Relaxed structures from a DFT study of AlI2 adsorbed on Al/Sc-terminated Al3Sc(111)

They can include metastable forms and reference structures, such as a clean host or a free molecule. Learned potentials proposed many of the starting structures, and made any amorphous part.

A slab (Al49I2Sc16), relaxed in rev-vdW-DF2 with the first 32 atoms held:
67
Lattice="11.5808 0 0 -5.7904 10.0292 0 0 0 25" pbc="T T F"
Sc 0 0 6
Al 2.895 0 6
Sc 5.79 0 6
Al 8.686 0 6
Al -1.448 2.507 6
Al 1.448 2.507 6
Al 4.343 2.507 6
Al 7.238 2.507 6
Sc -2.895 5.015 6
Al 0 5.015 6
Sc 2.895 5.015 6
Al 5.79 5.015 6
Al -4.343 7.522 6
Al -1.448 7.522 6
Al 1.448 7.522 6
Al 4.343 7.522 6
Al 1.448 0.836 8.364
Al 4.343 0.836 8.364
Al 7.238 0.836 8.364
Al 10.133 0.836 8.364
Sc 0 3.343 8.364
Al 2.895 3.343 8.364
Sc 5.79 3.343 8.364
Al 8.686 3.343 8.364
Al -1.448 5.85 8.364
Al 1.448 5.85 8.364
Al 4.343 5.85 8.364
Al 7.238 5.85 8.364
Sc -2.895 8.358 8.364
Al 0 8.358 8.364
Sc 2.895 8.358 8.364
Al 5.79 8.358 8.364
Sc 2.905 1.667 10.706
Sc 8.678 1.67 10.703
Al -1.471 4.165 10.739
Al 1.467 4.168 10.747
Sc -0.004 6.691 10.737
Sc 5.787 6.691 10.705
Al 1.465 9.206 10.746
Al 0.004 1.714 10.776
Al 5.788 1.725 10.776
Al 4.35 4.181 10.807
Al 7.218 4.178 10.817
Al -2.905 6.705 10.781
Al 2.897 6.707 10.805
Al -4.305 9.174 10.767
Al -1.466 9.197 10.75
Al 4.31 9.178 10.77
Al 0.03 4.802 12.954
Sc -5.779 10.015 13.049
Sc 5.799 0.035 13.066
Al -1.459 7.625 13.112
Al 8.702 0.012 13.238
Al 1.451 2.433 13.234
Al 4.385 2.532 13.232
Al 10.153 2.468 13.217
Sc -2.824 5.04 13.21
Sc 2.87 5.018 13.242
Al -4.324 7.549 13.228
Al 4.368 7.549 13.22
Al 1.519 7.663 13.209
Al 7.244 2.536 13.269
Al 5.822 5 13.25
Al -2.893 10.008 13.266
Al 0.796 6.074 15.125
I -1.648 5.658 16.103
I 2.774 4.934 16.413

A slab (Al49I2Sc16), relaxed in rev-vdW-DF2 with the first 32 atoms held:
67
Lattice="11.5808 0 0 -5.7904 10.0292 0 0 0 25" pbc="T T F"
Sc 0 0 6
Al 2.895 0 6
Sc 5.79 0 6
Al 8.686 0 6
Al -1.448 2.507 6
Al 1.448 2.507 6
Al 4.343 2.507 6
Al 7.238 2.507 6
Sc -2.895 5.015 6
Al 0 5.015 6
Sc 2.895 5.015 6
Al 5.79 5.015 6
Al -4.343 7.522 6
Al -1.448 7.522 6
Al 1.448 7.522 6
Al 4.343 7.522 6
Al 1.448 0.836 8.364
Al 4.343 0.836 8.364
Al 7.238 0.836 8.364
Al 10.133 0.836 8.364
Sc 0 3.343 8.364
Al 2.895 3.343 8.364
Sc 5.79 3.343 8.364
Al 8.686 3.343 8.364
Al -1.448 5.85 8.364
Al 1.448 5.85 8.364
Al 4.343 5.85 8.364
Al 7.238 5.85 8.364
Sc -2.895 8.358 8.364
Al 0 8.358 8.364
Sc 2.895 8.358 8.364
Al 5.79 8.358 8.364
Sc 2.887 1.676 10.708
Sc 8.688 1.667 10.71
Al 4.345 4.159 10.745
Sc 0.005 6.686 10.71
Sc 5.789 6.687 10.728
Al -4.325 9.201 10.745
Al -0.005 1.711 10.774
Al 5.788 1.706 10.768
Al -1.453 4.182 10.796
Al 1.411 4.164 10.774
Al 7.223 4.167 10.798
Al -2.892 6.705 10.798
Al 2.895 6.716 10.768
Al -1.478 9.178 10.768
Al 1.481 9.174 10.764
Al 4.317 9.179 10.768
Sc 0.005 0.001 13.071
Al 5.738 4.892 13.14
Sc 2.897 5.01 13.071
Al -4.262 7.629 13.14
Sc 0.011 10.023 13.052
Al 2.909 0.003 13.236
Al -1.4 2.505 13.199
Al 4.347 2.494 13.236
Al 7.215 2.455 13.204
Al 0.025 4.974 13.199
Sc 8.669 5.024 13.243
Al 4.336 7.526 13.22
Al -1.414 7.568 13.204
Al 1.437 2.514 13.272
Al 1.478 7.537 13.257
Al 2.898 9.995 13.257
Al 6.786 6.112 15.247
I -2.665 4.883 16.263
I 5.28 6.979 17.074

A slab (Al49I2Sc16), relaxed in rev-vdW-DF2 with the first 32 atoms held:
67
Lattice="11.5808 0 0 -5.7904 10.0292 0 0 0 25" pbc="T T F"
Sc 0 0 6
Al 2.895 0 6
Sc 5.79 0 6
Al 8.686 0 6
Al -1.448 2.507 6
Al 1.448 2.507 6
Al 4.343 2.507 6
Al 7.238 2.507 6
Sc -2.895 5.015 6
Al 0 5.015 6
Sc 2.895 5.015 6
Al 5.79 5.015 6
Al -4.343 7.522 6
Al -1.448 7.522 6
Al 1.448 7.522 6
Al 4.343 7.522 6
Al 1.448 0.836 8.364
Al 4.343 0.836 8.364
Al 7.238 0.836 8.364
Al 10.133 0.836 8.364
Sc 0 3.343 8.364
Al 2.895 3.343 8.364
Sc 5.79 3.343 8.364
Al 8.686 3.343 8.364
Al -1.448 5.85 8.364
Al 1.448 5.85 8.364
Al 4.343 5.85 8.364
Al 7.238 5.85 8.364
Sc -2.895 8.358 8.364
Al 0 8.358 8.364
Sc 2.895 8.358 8.364
Al 5.79 8.358 8.364
Sc 2.88 1.672 10.708
Sc 8.709 1.658 10.657
Sc -0.007 6.69 10.707
Sc 5.783 6.7 10.708
Al 0.004 1.716 10.773
Al 5.783 1.679 10.756
Al -1.438 4.188 10.793
Al 1.405 4.173 10.783
Al 4.363 4.167 10.778
Al 7.228 4.182 10.756
Al -2.894 6.705 10.816
Al 2.879 6.726 10.783
Al -4.313 9.176 10.771
Al -1.463 9.183 10.816
Al 1.444 9.181 10.793
Al 4.306 9.168 10.773
Al 7.373 2.43 12.933
Sc 11.577 0.002 13.062
Al 4.236 2.524 13.119
Sc 2.868 5.03 13.108
Al 5.723 5.097 13.118
Al -1.394 2.513 13.184
Al -4.33 7.573 13.208
Al -2.934 9.992 13.208
Al 2.917 9.979 13.184
Sc 5.781 0.073 13.277
Al 1.398 2.528 13.267
Al -0.039 5.006 13.252
Sc 8.618 4.986 13.276
Al -1.462 7.53 13.271
Al 1.435 7.56 13.252
Al 4.3 7.553 13.267
Al 6.083 3.166 14.969
I 5.702 0.891 16.314
I 7.859 4.638 16.312

A slab (Al49I2Sc16), relaxed in rev-vdW-DF2 with the first 32 atoms held:
67
Lattice="11.5808 0 0 -5.7904 10.0292 0 0 0 25" pbc="T T F"
Sc 0 0 6
Al 2.895 0 6
Sc 5.79 0 6
Al 8.686 0 6
Al -1.448 2.507 6
Al 1.448 2.507 6
Al 4.343 2.507 6
Al 7.238 2.507 6
Sc -2.895 5.015 6
Al 0 5.015 6
Sc 2.895 5.015 6
Al 5.79 5.015 6
Al -4.343 7.522 6
Al -1.448 7.522 6
Al 1.448 7.522 6
Al 4.343 7.522 6
Al 1.448 0.836 8.364
Al 4.343 0.836 8.364
Al 7.238 0.836 8.364
Al 10.133 0.836 8.364
Sc 0 3.343 8.364
Al 2.895 3.343 8.364
Sc 5.79 3.343 8.364
Al 8.686 3.343 8.364
Al -1.448 5.85 8.364
Al 1.448 5.85 8.364
Al 4.343 5.85 8.364
Al 7.238 5.85 8.364
Sc -2.895 8.358 8.364
Al 0 8.358 8.364
Sc 2.895 8.358 8.364
Al 5.79 8.358 8.364
Sc 2.893 1.673 10.719
Sc 8.684 1.679 10.712
Sc -0.007 6.684 10.712
Sc 5.79 6.686 10.72
Al -0.001 1.706 10.762
Al 5.786 1.68 10.783
Al -1.422 4.164 10.767
Al 1.418 4.163 10.762
Al 4.37 4.16 10.763
Al 7.203 4.164 10.769
Al -2.899 6.724 10.769
Al 2.902 6.706 10.753
Al -4.313 9.179 10.763
Al -1.457 9.193 10.783
Al 1.474 9.178 10.816
Al 4.329 9.178 10.753
Sc 0.001 0.003 13.06
Sc 2.893 5.012 13.06
Sc 8.677 5.02 13.057
Al 8.739 0.11 13.172
Al -1.415 2.54 13.235
Al 4.356 2.56 13.195
Al 7.214 2.571 13.191
Al -0.012 4.97 13.236
Al 1.379 7.421 13.172
Al -1.514 7.511 13.191
Al 4.304 7.544 13.212
Al -2.934 9.991 13.195
Sc 0.013 10.022 13.216
Al 1.44 2.512 13.269
Al 5.777 4.999 13.254
Al -4.335 7.541 13.254
Al 1.854 8.959 15.249
I 5.5 0.168 16.234
I 3.311 8.118 17.122

A slab (Al49I2Sc16), relaxed in rev-vdW-DF2 with the first 32 atoms held:
67
Lattice="11.5808 0 0 -5.7904 10.0292 0 0 0 25" pbc="T T F"
Sc 0 0 6
Al 2.895 0 6
Sc 5.79 0 6
Al 8.686 0 6
Al -1.448 2.507 6
Al 1.448 2.507 6
Al 4.343 2.507 6
Al 7.238 2.507 6
Sc -2.895 5.015 6
Al 0 5.015 6
Sc 2.895 5.015 6
Al 5.79 5.015 6
Al -4.343 7.522 6
Al -1.448 7.522 6
Al 1.448 7.522 6
Al 4.343 7.522 6
Al 1.448 0.836 8.364
Al 4.343 0.836 8.364
Al 7.238 0.836 8.364
Al 10.133 0.836 8.364
Sc 0 3.343 8.364
Al 2.895 3.343 8.364
Sc 5.79 3.343 8.364
Al 8.686 3.343 8.364
Al -1.448 5.85 8.364
Al 1.448 5.85 8.364
Al 4.343 5.85 8.364
Al 7.238 5.85 8.364
Sc -2.895 8.358 8.364
Al 0 8.358 8.364
Sc 2.895 8.358 8.364
Al 5.79 8.358 8.364
Sc 2.894 1.675 10.706
Sc 8.674 1.664 10.708
Al 1.438 4.157 10.746
Sc -0.005 6.684 10.724
Sc 5.779 6.684 10.709
Al -1.477 9.199 10.747
Al -0.007 1.708 10.775
Al 5.786 1.707 10.774
Al -1.447 4.168 10.795
Al 4.364 4.164 10.768
Al 7.234 4.179 10.8
Al -2.905 6.701 10.796
Al 2.889 6.714 10.767
Al -4.324 9.181 10.766
Al 1.462 9.178 10.765
Al 4.301 9.171 10.77
Sc 5.781 -0.001 13.07
Al 0.042 4.884 13.133
Sc 2.885 5.009 13.076
Al -1.534 7.631 13.135
Sc 5.775 10.024 13.058
Al 2.868 0.004 13.232
Al 1.445 2.482 13.243
Al 7.196 2.494 13.21
Al 10.145 2.466 13.196
Sc -2.884 5.023 13.249
Al 5.75 4.972 13.193
Al 1.45 7.532 13.208
Al 7.204 7.571 13.186
Al 4.351 2.519 13.256
Al 4.312 7.526 13.268
Al 2.873 9.994 13.264
Al -0.959 6.13 15.237
I 8.482 4.923 16.263
I 0.555 6.994 17.06
